Relaxed crystal structures

SrSiN2 (P212121), relaxed in r2SCAN:
{"group": "P2_12_12_1", "cell": {"a": 5.348, "b": 5.399, "c": 7.416}, "sites": [["Sr", "4a", 0.0359, 0.3594, 0.1091], ["Si", "4a", 0.0309, 0.807, 0.8731], ["N", "4a", 0.0563, 0.1146, 0.805], ["N", "4a", 0.1745, 0.2972, 0.4444]]}
